Relaxed surfaces of LuReC2 (P63/mmc)

Miller indices refer to the conventional cell with roughly a = 3.1 Å, c = 11.1 Å. A slab's termination, or an adsorbate's site, needn't be the most stable one. Unless it was free, the lattice is the bulk crystal's, which may come from another functional.

A (10-12) slab (20 C, 10 Lu and 10 Re atoms), relaxed in r2SCAN:
40
Lattice="3.1055 0 0 0 12.2433 0 0 0 27.8575" pbc="T T F"
C 0 2.318 7.727
C 1.553 11.676 8.836
Re 0 0.944 8.897
Lu 1.553 3.703 8.873
Lu 0 10.008 8.966
C 1.553 7.936 9.218
Re 0 6.753 9.704
C 1.553 1.648 10.152
C 0 4.75 10.454
Re 1.553 11.936 11.184
C 0 10.467 11.319
Lu 0 2.644 11.508
Lu 1.553 8.768 11.504
C 0 6.936 11.69
Re 1.553 5.408 11.926
C 0 0.418 12.482
C 1.553 3.57 13.003
Re 0 10.763 13.512
C 1.553 9.281 13.778
Lu 1.553 1.395 13.929
Lu 0 7.517 13.929
C 1.553 5.753 14.08
Re 0 4.271 14.345
C 1.553 11.464 14.854
C 0 2.373 15.376
Re 1.553 9.626 15.931
C 0 8.097 16.167
Lu 0 0.146 16.35
Lu 1.553 6.266 16.354
C 0 4.567 16.539
Re 1.553 3.098 16.674
C 0 10.284 17.404
C 1.553 1.142 17.706
Re 0 8.281 18.153
C 1.553 7.098 18.639
Lu 0 5.026 18.892
Re 0 1.847 18.961
C 1.553 3.358 19.021
Lu 1.553 11.331 18.984
C 0 0.473 20.131

A (10-10) slab (16 C, 8 Lu and 8 Re atoms), relaxed in r2SCAN:
32
Lattice="3.1055 0 0 0 10.9984 0 0 0 26.8944" pbc="T T F"
Re 1.553 2.75 7.85
C 0 1.478 8.491
C 0 4.021 8.491
Lu 1.553 5.546 9.268
Lu 1.553 10.952 9.268
C 0 7.465 10.212
C 0 9.033 10.212
Re 0 2.75 10.309
C 1.553 1.476 11.105
C 1.553 4.023 11.105
Re 1.553 8.249 11.45
Lu 0 5.588 12.052
Lu 0 10.909 12.052
Re 1.553 2.75 12.848
C 1.553 7.012 13.151
C 1.553 9.485 13.151
C 0 1.513 13.744
C 0 3.986 13.744
Re 0 8.249 14.047
Lu 1.553 0.089 14.843
Lu 1.553 5.41 14.843
Re 0 2.75 15.445
C 0 6.976 15.789
C 0 9.522 15.789
Re 1.553 8.249 16.586
C 1.553 1.966 16.682
C 1.553 3.534 16.682
Lu 0 0.047 17.626
Lu 0 5.452 17.626
C 1.553 6.977 18.403
C 1.553 9.52 18.403
Re 0 8.249 19.044

A (10-13) slab (40 C, 20 Lu and 20 Re atoms), relaxed in r2SCAN:
80
Lattice="6.2111 0 0 1.5528 13.6406 0 0 0 26.0827" pbc="T T F"
Lu 6.219 4.853 7.641
C 3.083 1.651 8.151
C 6.236 1.819 8.185
C 3.107 8.488 8.436
C 6.211 8.619 8.546
Lu 1.543 10.648 8.62
Lu 4.661 10.632 8.616
C 3.096 12.294 8.709
Re 1.508 7.319 8.768
Re 4.705 7.315 8.768
C 6.215 12.311 8.797
Re 3.054 0.116 9.087
Re 0.047 0.192 9.064
C 1.56 5.195 9.186
C 4.658 5.185 9.184
Lu 1.589 2.895 9.644
Lu 4.616 2.851 9.595
C 4.669 0.546 10.432
C 1.542 0.559 10.462
Re 3.11 5.555 10.663
Re 6.21 5.57 10.738
C 1.551 7.114 10.753
C 4.662 7.114 10.753
Lu 3.105 8.949 10.875
Lu 6.21 8.961 10.915
C 1.553 10.644 11.016
C 4.655 10.647 11.012
Re 3.098 12.11 11.115
Re 6.216 12.113 11.121
C 3.115 3.546 11.335
C 6.206 3.543 11.336
Lu 3.111 1.283 11.962
Lu 6.207 1.298 11.964
C 1.55 12.583 12.523
C 4.659 12.584 12.519
Re 1.548 4.001 12.834
Re 4.666 3.998 12.836
C 3.107 5.496 12.833
C 6.212 5.5 12.88
Lu 1.553 7.277 13.041
Lu 4.658 7.277 13.041
C 3.105 9.054 13.203
C 6.21 9.058 13.249
Re 1.558 10.553 13.249
Re 4.651 10.556 13.247
C 1.555 1.971 13.559
C 4.658 1.971 13.564
Lu 3.11 13.256 14.119
Lu 6.206 13.271 14.12
C 3.11 11.012 14.746
C 6.202 11.009 14.748
Re 3.101 2.442 14.962
Re 6.219 2.445 14.967
C 1.552 3.91 15.067
C 4.662 3.907 15.071
Lu 3.107 5.594 15.168
Lu 6.212 5.606 15.208
C 1.554 7.441 15.329
C 4.655 7.44 15.33
Re 3.106 8.984 15.345
Re 6.206 8.999 15.419
C 6.222 0.355 15.62
C 3.094 0.368 15.65
Lu 1.516 11.66 16.439
Lu 4.7 11.703 16.488
C 1.546 9.36 16.896
C 4.659 9.369 16.899
Re 1.505 0.722 17.019
Re 4.71 0.798 16.996
C 3.101 2.244 17.286
Re 1.598 7.236 17.315
Re 4.612 7.24 17.314
C 6.221 2.26 17.373
Lu 1.563 3.907 17.463
Lu 4.656 3.922 17.467
C 3.106 5.936 17.536
C 6.21 6.067 17.647
C 3.081 12.736 17.898
C 6.234 12.904 17.932
Lu 3.098 9.701 18.442

A (10-11) slab (32 C, 16 Lu and 16 Re atoms), relaxed in r2SCAN:
64
Lattice="6.2111 0 0 1.5528 11.3225 0 0 0 25.69" pbc="T T F"
Lu 6.212 6.328 7.496
C 6.209 4.108 8.085
C 3.103 1.131 8.289
Re 1.449 2.576 8.259
Re 4.761 2.576 8.26
C 6.212 1.145 8.417
Lu 3.117 10.795 8.745
Lu 6.199 10.808 8.758
C 1.535 7.238 8.904
C 4.679 7.253 8.9
C 3.105 3.513 9.147
C 1.548 8.749 9.268
C 4.663 8.759 9.289
Lu 1.552 4.94 10.032
Lu 4.659 4.939 10.033
Re 3.105 7.64 10.228
Re 6.213 7.67 10.299
Re 3.103 1.807 10.46
Re 6.214 1.793 10.512
C 1.55 0.38 10.941
C 4.661 0.385 10.945
C 3.105 5.991 11.496
C 6.212 6.001 11.537
Lu 1.554 10.022 11.47
Lu 4.656 10.015 11.452
C 1.526 2.83 11.564
C 4.685 2.83 11.562
C 3.106 8.372 12.175
C 6.211 8.395 12.214
Re 1.548 6.961 12.722
Re 4.664 6.96 12.721
Lu 3.106 4.056 12.83
Lu 6.211 4.073 12.86
Re 1.558 1.168 12.968
Re 4.653 1.169 12.969
C 1.552 11.079 13.515
C 4.659 11.056 13.476
C 1.579 5.299 14.126
C 4.632 5.299 14.128
C 3.104 2.127 14.153
C 6.212 2.137 14.194
Lu 3.104 9.429 14.22
Lu 6.213 9.436 14.238
C 1.556 7.748 14.749
C 4.655 7.744 14.745
Re 3.103 6.335 15.178
Re 6.214 6.321 15.23
Re 3.104 0.458 15.391
Re 6.211 0.488 15.462
Lu 1.553 3.188 15.658
Lu 4.657 3.189 15.657
C 3.11 10.702 16.422
C 6.207 10.692 16.401
C 6.211 4.615 16.543
C 1.57 0.891 16.786
C 4.637 0.875 16.79
Lu 4.671 8.643 16.932
Lu 1.541 8.655 16.945
C 3.104 6.983 17.273
Re 1.656 5.552 17.431
Re 4.556 5.553 17.43
C 6.213 6.997 17.401
C 3.108 4.021 17.605
Lu 3.105 1.8 18.194
